Relaxed structures: R-3m ScAlCO(01-12) on P42/nmc HfO2(101)

2 cells of ScAlCO(01-12) on 3 of HfO2(101), with [2-1-10] along [10-1]; the film is strained by +4.9% and −4.2% in the plane and −0.3% along its normal. The learned potential PET-MAD placed the film on the substrate, for up to three pairs of terminations. DFT then relaxed up to 6 Å on each side of the interface, with the rest of the substrate held and the rest of the film rigid, and the same atoms of each slab alone.

The interface (32 Al, 32 C, 42 Hf, 116 O and 32 Sc atoms), relaxed in r2SCAN+rVV10:
254
Lattice="0 6.265 0 -10.6927 0 0 0 0 56" pbc="T T F"
O -8.926 5.683 6.7
O -5.362 5.683 6.7
O -1.798 5.683 6.7
O -7.128 2.238 6.903
O -3.564 2.238 6.903
O 0 2.238 6.903
Hf -8.917 1.302 7.534
Hf -5.352 1.302 7.534
Hf -1.788 1.302 7.534
Hf -10.681 4.524 7.631
Hf -7.116 4.524 7.631
Hf -3.552 4.524 7.631
O -8.907 3.644 8.215
O -5.343 3.644 8.215
O -1.778 3.644 8.215
O -7.134 0.114 8.46
O -3.57 0.114 8.46
O -0.006 0.114 8.46
O -8.915 1.509 9.602
O -5.35 1.509 9.602
O -1.786 1.509 9.602
O -10.691 4.261 9.864
O -7.126 4.261 9.864
O -3.562 4.261 9.864
Hf -10.692 0.277 10.504
Hf -7.127 0.277 10.504
Hf -3.563 0.277 10.504
Hf -8.911 3.38 10.46
Hf -5.347 3.38 10.46
Hf -1.783 3.38 10.46
O -8.91 5.679 11.087
O -5.346 5.679 11.087
O -1.782 5.679 11.087
O -7.128 2.149 11.354
O -3.564 2.149 11.354
O 0 2.149 11.354
O -8.911 3.565 12.544
O -5.346 3.565 12.544
O -1.782 3.565 12.544
O -7.128 0.022 12.828
O -3.564 0.022 12.828
O 0 0.022 12.828
Hf -7.128 2.3 13.419
Hf -3.564 2.3 13.419
Hf 0 2.3 13.419
Hf -8.911 5.433 13.419
Hf -5.346 5.433 13.419
Hf -1.782 5.433 13.419
O -8.911 1.446 14.01
O -5.346 1.446 14.01
O -1.782 1.446 14.01
O -7.128 4.168 14.294
O -3.564 4.168 14.294
O 0 4.168 14.294
O -8.911 5.593 15.475
O -5.346 5.593 15.475
O -1.782 5.593 15.475
O -7.128 2.05 15.76
O -3.564 2.05 15.76
O 0 2.05 15.76
Hf -8.911 1.196 16.35
Hf -5.346 1.196 16.35
Hf -1.782 1.196 16.35
Hf -7.128 4.328 16.35
Hf -3.564 4.328 16.35
Hf 0 4.328 16.35
O -8.911 3.474 16.941
O -5.346 3.474 16.941
O -1.782 3.474 16.941
O -7.128 6.196 17.225
O -3.564 6.196 17.225
O 0 6.196 17.225
O -8.911 1.356 18.407
O -5.346 1.356 18.407
O -1.782 1.356 18.407
O -7.128 4.077 18.691
O -3.564 4.077 18.691
O 0 4.077 18.691
Hf -7.128 0.091 19.282
Hf -3.564 0.091 19.282
Hf 0 0.091 19.282
Hf -8.911 3.223 19.282
Hf -5.346 3.223 19.282
Hf -1.782 3.223 19.282
O -8.911 5.502 19.872
O -5.346 5.502 19.872
O -1.782 5.502 19.872
O -7.128 1.959 20.156
O -3.564 1.959 20.156
O 0 1.959 20.156
O -5.443 3.435 21.314
O -8.98 3.401 21.367
O -1.766 3.374 21.372
O -3.468 6.016 21.591
O -7.173 6.066 21.635
O -10.689 6.119 21.726
Hf -10.656 2.114 22.19
Hf -6.983 2.146 22.206
Hf -3.507 2.081 22.233
Hf -5.313 5.294 22.239
Hf -8.88 5.227 22.257
Hf -1.784 5.217 22.3
O -5.252 1.159 22.379
O -8.867 1.307 22.879
O -1.702 1.349 22.96
O -3.745 3.863 23.142
O -0.074 3.935 23.244
O -7.143 3.998 23.175
O -2.424 5.585 24.198
O -6.793 1.633 24.277
O -5.381 5.517 24.303
O -8.936 5.367 24.382
O -3.68 1.776 24.672
O -10.522 1.769 24.832
Hf -8.576 1.077 24.96
Hf -1.775 1.044 25.164
Hf -10.377 3.912 25.233
Hf -3.603 4.212 25.208
Hf -6.942 4.389 25.19
Hf -5.328 1.058 25.624
O -1.698 3.212 25.586
O -8.47 3.11 25.707
O -0.612 5.645 25.82
O -5.391 3.255 25.944
O -7.238 6.207 26.154
O -4.16 5.857 26.37
Al -1.421 2.987 27.446
Al -1.161 5.838 27.538
O -10.286 3.166 27.556
C -2.071 1.253 27.808
O -10.071 6.04 27.877
C -2.362 4.449 28.106
Sc -4.033 6.006 28.483
Sc -4.091 2.965 28.639
Sc -9.563 1.462 28.705
Sc -9.141 4.555 28.768
C -5.505 1.342 29.154
C -5.575 4.476 29.242
O -8.407 2.871 29.76
O -8.387 6.157 29.842
Al -1.937 1.33 29.926
Al -6.517 2.89 29.98
Al -1.934 4.461 30.033
Al -6.504 6.073 29.975
O -0.061 1.401 30.339
O -10.655 4.481 30.298
C -2.865 2.885 30.736
C -2.817 6.049 30.755
Sc -4.473 1.333 31.367
Sc -4.534 4.486 31.389
Sc -9.822 6.069 31.423
Sc -9.783 2.94 31.45
C -6.158 2.909 31.998
C -6.127 6.058 32.005
O -8.948 4.506 32.547
O -8.953 1.355 32.553
Al -2.451 2.904 32.724
Al -2.442 6.047 32.729
Al -7.063 1.349 32.814
Al -7.064 4.49 32.812
O -0.557 2.928 33.031
O -0.557 6.06 33.031
C -3.369 1.342 33.527
C -3.369 4.474 33.527
Sc -10.376 1.349 34.162
Sc -5.03 2.917 34.16
Sc -10.376 4.481 34.162
Sc -5.03 6.05 34.16
C -6.692 1.357 34.795
C -6.692 4.49 34.795
O -9.504 2.905 35.293
O -9.504 6.038 35.293
Al -2.989 1.335 35.501
Al -2.989 4.467 35.501
Al -7.621 2.933 35.594
Al -7.621 6.066 35.594
O -1.107 1.361 35.804
O -1.107 4.494 35.804
C -3.919 2.908 36.3
C -3.919 6.041 36.3
Sc -5.58 1.351 36.934
Sc -0.233 2.915 36.936
Sc -5.58 4.483 36.934
Sc -0.233 6.048 36.936
C -7.242 2.924 37.569
C -7.242 6.056 37.569
O -10.054 1.339 38.066
O -10.054 4.471 38.066
Al -3.538 2.901 38.275
Al -3.538 6.033 38.275
Al -8.171 1.367 38.367
Al -8.171 4.5 38.367
O -1.656 2.928 38.578
O -1.656 6.06 38.578
C -4.468 1.342 39.074
C -4.468 4.474 39.074
Sc -0.783 1.349 39.709
Sc -6.13 2.917 39.707
Sc -0.783 4.481 39.709
Sc -6.13 6.05 39.707
C -7.792 1.357 40.342
C -7.792 4.49 40.342
O -10.604 2.905 40.84
O -10.604 6.038 40.84
Al -4.088 1.335 41.048
Al -4.088 4.467 41.048
Al -8.721 2.933 41.14
Al -8.721 6.066 41.14
O -2.206 1.361 41.351
O -2.206 4.494 41.351
C -5.018 2.908 41.847
C -5.018 6.041 41.847
Sc -6.68 1.351 42.481
Sc -1.333 2.915 42.483
Sc -6.68 4.483 42.481
Sc -1.333 6.048 42.483
C -8.341 2.924 43.115
C -8.341 6.056 43.115
O -0.461 1.339 43.613
O -0.461 4.471 43.613
Al -4.638 2.901 43.822
Al -4.638 6.033 43.822
Al -9.271 1.367 43.914
Al -9.271 4.5 43.914
O -2.759 2.91 44.102
O -2.759 6.043 44.102
C -5.547 1.341 44.627
C -5.547 4.473 44.627
Sc -1.928 1.344 45.214
Sc -7.192 2.917 45.24
Sc -1.928 4.476 45.214
Sc -7.192 6.05 45.24
C -8.877 1.351 45.892
C -8.877 4.484 45.892
O -1.004 2.914 46.334
O -1.004 6.046 46.334
Al -9.793 2.917 46.635
Al -9.793 6.05 46.635
Al -5.219 1.348 46.66
Al -5.219 4.481 46.66
O -3.309 1.348 46.92
O -3.309 4.481 46.92
C -6.223 2.916 47.39
C -6.223 6.048 47.39
Sc -7.683 1.352 48.017
Sc -2.286 2.912 47.963
Sc -7.683 4.484 48.017
Sc -2.286 6.045 47.963
C -9.452 2.917 48.651
C -9.452 6.049 48.651
O -1.484 1.347 49.003
O -1.484 4.479 49.003
Al -10.386 1.35 49.111
Al -10.386 4.482 49.111

The strained slab of R-3m ScAlCO(01-12) alone (32 Al, 32 C, 32 O and 32 Sc atoms), relaxed in r2SCAN+rVV10:
128
Lattice="0 6.265 0 -10.6927 0 0 0 0 35.84" pbc="T T F"
Al -1.216 2.913 7.147
Al -1.217 6.046 7.147
O -10.112 2.914 7.249
O -10.112 6.047 7.249
C -2.166 1.347 7.586
C -2.166 4.479 7.586
Sc -3.941 2.914 8.225
Sc -3.941 6.046 8.225
Sc -9.31 1.348 8.277
Sc -9.31 4.481 8.277
C -5.406 1.347 8.85
C -5.406 4.48 8.85
O -8.313 2.915 9.338
O -8.313 6.047 9.338
Al -1.826 1.347 9.602
Al -6.416 2.914 9.576
Al -1.826 4.48 9.602
Al -6.416 6.047 9.576
O -10.604 1.35 9.907
O -10.604 4.482 9.907
C -2.749 2.913 10.345
C -2.749 6.045 10.345
Sc -4.435 1.347 10.984
Sc -9.685 2.917 11.022
Sc -4.435 4.479 10.984
Sc -9.686 6.05 11.022
C -6.067 2.916 11.61
C -6.067 6.049 11.61
O -8.861 1.351 12.143
O -8.861 4.483 12.143
Al -2.356 2.91 12.325
Al -2.357 6.043 12.325
Al -6.977 1.351 12.419
Al -6.977 4.484 12.419
O -0.468 2.927 12.628
O -0.468 6.06 12.628
C -3.28 1.341 13.125
C -3.28 4.474 13.125
Sc -10.287 1.348 13.76
Sc -4.941 2.917 13.758
Sc -10.287 4.481 13.76
Sc -4.941 6.049 13.758
C -6.603 1.357 14.393
C -6.603 4.489 14.393
O -9.415 2.905 14.89
O -9.415 6.037 14.89
Al -2.899 1.334 15.099
Al -2.899 4.466 15.099
Al -7.532 2.933 15.191
Al -7.532 6.065 15.191
O -1.017 1.361 15.402
O -1.017 4.493 15.402
C -3.829 2.908 15.898
C -3.829 6.04 15.898
Sc -5.491 1.35 16.531
Sc -0.144 2.915 16.533
Sc -5.491 4.483 16.531
Sc -0.144 6.047 16.533
C -7.152 2.923 17.166
C -7.152 6.055 17.166
O -9.965 1.338 17.664
O -9.965 4.471 17.664
Al -3.449 2.9 17.872
Al -3.449 6.033 17.872
Al -8.082 1.367 17.965
Al -8.082 4.499 17.965
O -1.567 2.927 18.175
O -1.567 6.06 18.175
C -4.379 1.341 18.671
C -4.379 4.474 18.671
Sc -0.694 1.348 19.307
Sc -6.041 2.917 19.305
Sc -0.694 4.481 19.307
Sc -6.041 6.049 19.305
C -7.702 1.357 19.939
C -7.702 4.489 19.939
O -10.514 2.905 20.437
O -10.514 6.037 20.437
Al -3.999 1.334 20.646
Al -3.999 4.466 20.646
Al -8.632 2.933 20.738
Al -8.632 6.065 20.738
O -2.117 1.361 20.949
O -2.117 4.493 20.949
C -4.929 2.908 21.445
C -4.929 6.04 21.445
Sc -6.59 1.35 22.078
Sc -1.243 2.915 22.08
Sc -6.59 4.483 22.078
Sc -1.243 6.047 22.08
C -8.252 2.923 22.713
C -8.252 6.055 22.713
O -0.372 1.338 23.211
O -0.372 4.471 23.211
Al -4.549 2.9 23.419
Al -4.549 6.033 23.419
Al -9.181 1.367 23.511
Al -9.181 4.499 23.511
O -2.67 2.909 23.7
O -2.67 6.042 23.7
C -5.458 1.34 24.225
C -5.458 4.473 24.225
Sc -1.839 1.343 24.811
Sc -7.103 2.917 24.837
Sc -1.839 4.476 24.811
Sc -7.103 6.049 24.837
C -8.788 1.351 25.489
C -8.788 4.483 25.489
O -0.915 2.913 25.931
O -0.915 6.046 25.931
Al -9.704 2.917 26.233
Al -9.704 6.049 26.233
Al -5.13 1.348 26.257
Al -5.13 4.48 26.257
O -3.22 1.348 26.518
O -3.22 4.48 26.518
C -6.134 2.915 26.988
C -6.134 6.048 26.988
Sc -7.593 1.351 27.614
Sc -2.197 2.912 27.56
Sc -7.593 4.484 27.614
Sc -2.197 6.044 27.56
C -9.363 2.916 28.249
C -9.363 6.048 28.249
O -1.395 1.346 28.601
O -1.395 4.479 28.601
Al -10.297 1.349 28.709
Al -10.297 4.482 28.709
